Relaxed structures from a DFT study of TiBr4 adsorbed on bare Rh(111)

They can include metastable forms and reference structures, such as a clean host or a free molecule. Learned potentials proposed many of the starting structures, and made any amorphous part.

A slab (Br4Rh64Ti), relaxed in r2SCAN+rVV10 with the first 32 atoms held:
69
Lattice="10.7142 0 0 -5.3571 9.2788 0 0 0 27" pbc="T T F"
Rh 0 1.546 5
Rh 2.679 1.546 5
Rh 5.357 1.546 5
Rh 8.036 1.546 5
Rh -1.339 3.866 5
Rh 1.339 3.866 5
Rh 4.018 3.866 5
Rh 6.696 3.866 5
Rh -2.679 6.186 5
Rh 0 6.186 5
Rh 2.679 6.186 5
Rh 5.357 6.186 5
Rh -4.018 8.506 5
Rh -1.339 8.506 5
Rh 1.339 8.506 5
Rh 4.018 8.506 5
Rh 1.339 0.773 7.187
Rh 4.018 0.773 7.187
Rh 6.696 0.773 7.187
Rh 9.375 0.773 7.187
Rh 0 3.093 7.187
Rh 2.679 3.093 7.187
Rh 5.357 3.093 7.187
Rh 8.036 3.093 7.187
Rh -1.339 5.413 7.187
Rh 1.339 5.413 7.187
Rh 4.018 5.413 7.187
Rh 6.696 5.413 7.187
Rh -2.679 7.732 7.187
Rh 0 7.732 7.187
Rh 2.679 7.732 7.187
Rh 5.357 7.732 7.187
Rh -1.342 2.33 9.348
Rh 4.011 2.324 9.324
Rh 6.694 2.324 9.322
Rh -0.014 4.632 9.329
Rh 2.662 4.647 9.336
Rh 5.355 4.643 9.329
Rh -1.342 6.957 9.322
Rh 1.345 6.972 9.309
Rh 6.685 6.967 9.321
Rh -0.011 9.272 9.337
Rh 1.333 2.341 9.36
Rh -2.671 4.663 9.377
Rh 3.995 6.947 9.367
Rh -5.35 9.274 9.356
Rh -2.67 9.267 9.363
Rh 2.659 9.27 9.357
Rh -0.006 1.536 11.485
Rh 8.036 1.546 11.472
Rh 2.668 1.554 11.48
Rh 5.348 1.582 11.469
Rh 1.354 3.835 11.536
Rh 6.662 3.847 11.478
Rh 4.029 3.855 11.476
Rh 0.006 6.182 11.458
Rh 2.687 6.191 11.542
Rh 5.336 6.176 11.482
Rh -4.054 8.514 11.531
Rh 1.347 8.545 11.54
Rh 3.999 8.515 11.489
Rh -1.351 8.565 11.55
Rh -1.377 3.828 11.594
Rh -2.734 6.159 11.584
Ti -0.935 6.193 13.428
Br 1.735 5.224 13.734
Br -3.426 7.121 13.828
Br 0.032 8.565 13.831
Br -1.549 3.844 14.154

A slab (Br4Rh64Ti), relaxed in r2SCAN+rVV10 with the first 32 atoms held:
69
Lattice="10.7142 0 0 -5.3571 9.2788 0 0 0 27" pbc="T T F"
Rh 0 1.546 5
Rh 2.679 1.546 5
Rh 5.357 1.546 5
Rh 8.036 1.546 5
Rh -1.339 3.866 5
Rh 1.339 3.866 5
Rh 4.018 3.866 5
Rh 6.696 3.866 5
Rh -2.679 6.186 5
Rh 0 6.186 5
Rh 2.679 6.186 5
Rh 5.357 6.186 5
Rh -4.018 8.506 5
Rh -1.339 8.506 5
Rh 1.339 8.506 5
Rh 4.018 8.506 5
Rh 1.339 0.773 7.187
Rh 4.018 0.773 7.187
Rh 6.696 0.773 7.187
Rh 9.375 0.773 7.187
Rh 0 3.093 7.187
Rh 2.679 3.093 7.187
Rh 5.357 3.093 7.187
Rh 8.036 3.093 7.187
Rh -1.339 5.413 7.187
Rh 1.339 5.413 7.187
Rh 4.018 5.413 7.187
Rh 6.696 5.413 7.187
Rh -2.679 7.732 7.187
Rh 0 7.732 7.187
Rh 2.679 7.732 7.187
Rh 5.357 7.732 7.187
Rh 2.668 0.002 9.312
Rh 8.04 0.012 9.307
Rh 1.343 2.332 9.337
Rh 6.69 2.322 9.349
Rh -2.678 4.643 9.332
Rh -0.012 4.632 9.328
Rh 2.672 4.645 9.333
Rh 5.361 4.634 9.339
Rh -4.003 6.956 9.348
Rh -5.354 9.276 9.331
Rh -0.005 9.274 9.334
Rh 4.035 2.305 9.357
Rh 9.365 2.322 9.355
Rh -1.331 6.945 9.367
Rh 4.003 6.946 9.352
Rh 1.331 6.984 9.358
Rh 0.016 1.535 11.486
Rh 2.658 1.547 11.487
Rh 8.076 1.538 11.473
Rh 5.311 1.582 11.527
Rh 1.337 3.833 11.48
Rh -1.327 3.853 11.524
Rh 4.006 3.866 11.482
Rh 6.665 3.878 11.52
Rh 2.709 6.189 11.541
Rh 5.33 6.205 11.475
Rh -4.029 8.52 11.49
Rh 1.362 8.505 11.528
Rh 4.035 8.513 11.471
Rh -2.715 6.198 11.552
Rh -0.001 6.206 11.581
Rh -1.397 8.524 11.587
Br 8.014 4.534 13.542
Ti -0.405 7.895 13.483
Br 6.493 0.666 13.737
Br 1.331 5.896 13.764
Br -1.849 7.879 15.373

A slab (Br4Rh64Ti), relaxed in rev-vdW-DF2 with the first 32 atoms held:
69
Lattice="10.7806 0 0 -5.3903 9.3363 0 0 0 27.1674" pbc="T T F"
Rh 0 1.556 5.031
Rh 2.696 1.556 5.031
Rh 5.39 1.556 5.031
Rh 8.086 1.556 5.031
Rh -1.347 3.89 5.031
Rh 1.347 3.89 5.031
Rh 4.043 3.89 5.031
Rh 6.737 3.89 5.031
Rh -2.696 6.224 5.031
Rh 0 6.224 5.031
Rh 2.696 6.224 5.031
Rh 5.39 6.224 5.031
Rh -4.043 8.559 5.031
Rh -1.347 8.559 5.031
Rh 1.347 8.559 5.031
Rh 4.043 8.559 5.031
Rh 1.347 0.778 7.232
Rh 4.043 0.778 7.232
Rh 6.737 0.778 7.232
Rh 9.433 0.778 7.232
Rh 0 3.112 7.232
Rh 2.696 3.112 7.232
Rh 5.39 3.112 7.232
Rh 8.086 3.112 7.232
Rh -1.347 5.447 7.232
Rh 1.347 5.447 7.232
Rh 4.043 5.447 7.232
Rh 6.738 5.447 7.232
Rh -2.696 7.78 7.232
Rh 0 7.78 7.232
Rh 2.696 7.78 7.232
Rh 5.39 7.78 7.232
Rh 2.694 0.013 9.399
Rh 8.069 0.011 9.398
Rh 10.773 0.005 9.384
Rh 1.361 2.333 9.421
Rh 4.041 2.338 9.382
Rh 9.412 2.329 9.419
Rh 6.739 2.351 9.39
Rh 0.007 4.665 9.414
Rh 2.682 4.675 9.383
Rh 5.373 4.652 9.437
Rh 8.074 4.665 9.409
Rh -1.351 7.022 9.415
Rh 1.346 7.027 9.423
Rh 4.038 7.003 9.389
Rh 6.732 7.003 9.384
Rh -0.01 9.324 9.369
Rh 5.396 1.553 11.524
Rh -2.695 6.225 11.545
Rh -4.078 8.55 11.542
Rh 4.057 8.556 11.549
Rh 2.644 1.539 11.623
Rh -0.01 1.56 11.553
Rh 8.119 1.56 11.606
Rh -1.341 3.901 11.558
Rh 1.323 3.916 11.602
Rh -0.017 6.234 11.56
Rh 2.693 6.249 11.552
Rh 5.389 6.264 11.551
Rh -1.375 8.532 11.609
Rh 1.346 8.548 11.612
Rh 6.751 3.939 11.664
Rh 4.038 3.951 11.652
Ti 4.888 2.368 13.513
Br 7.095 0.535 13.809
Br 3.339 0.324 13.915
Br 2.843 4.053 13.912
Br 6.623 4.067 14.24

A slab (Br4Rh64Ti), relaxed in vdW-DF2 with the first 32 atoms held:
69
Lattice="11.1738 0 0 -5.5869 9.6768 0 0 0 28.1583" pbc="T T F"
Rh 0 1.612 5.215
Rh 2.794 1.612 5.215
Rh 5.587 1.612 5.215
Rh 8.381 1.612 5.215
Rh -1.396 4.032 5.215
Rh 1.396 4.032 5.215
Rh 4.19 4.032 5.215
Rh 6.983 4.032 5.215
Rh -2.794 6.451 5.215
Rh 0 6.451 5.215
Rh 2.794 6.451 5.215
Rh 5.587 6.451 5.215
Rh -4.19 8.871 5.215
Rh -1.396 8.871 5.215
Rh 1.396 8.871 5.215
Rh 4.19 8.871 5.215
Rh 1.396 0.806 7.495
Rh 4.19 0.806 7.495
Rh 6.983 0.806 7.495
Rh 9.777 0.806 7.495
Rh 0 3.226 7.495
Rh 2.794 3.226 7.495
Rh 5.587 3.226 7.495
Rh 8.381 3.226 7.495
Rh -1.396 5.645 7.495
Rh 1.396 5.645 7.495
Rh 4.19 5.645 7.495
Rh 6.983 5.645 7.495
Rh -2.794 8.064 7.495
Rh 0 8.064 7.495
Rh 2.794 8.064 7.495
Rh 5.587 8.064 7.495
Rh 2.801 0.01 9.739
Rh 8.365 0.012 9.739
Rh 11.169 0.002 9.723
Rh 1.409 2.422 9.722
Rh 4.193 2.416 9.731
Rh 6.973 2.417 9.733
Rh 9.762 2.423 9.721
Rh 2.805 4.839 9.744
Rh 8.362 4.839 9.743
Rh -0.003 4.854 9.723
Rh 4.189 7.253 9.725
Rh 6.978 7.256 9.723
Rh 5.583 0 9.76
Rh 5.584 4.808 9.802
Rh -1.399 7.29 9.763
Rh 1.394 7.288 9.762
Rh -0.007 1.624 11.961
Rh 2.731 1.62 11.963
Rh 8.429 1.613 11.962
Rh -1.372 4.047 11.961
Rh 1.361 4.047 11.962
Rh -0.005 6.447 11.974
Rh -2.797 6.453 11.961
Rh 2.787 6.457 11.969
Rh 5.582 6.477 11.977
Rh -4.229 8.869 11.963
Rh 4.211 8.87 11.961
Rh 5.583 1.62 12.105
Rh 4.15 4.073 12.069
Rh 7.009 4.069 12.063
Rh -1.448 8.845 12.062
Rh 1.43 8.842 12.064
Ti 5.572 1.683 14.293
Br 7.419 3.528 14.685
Br 3.788 3.584 14.703
Br 1.758 9.448 14.692
Br -1.872 9.511 14.659
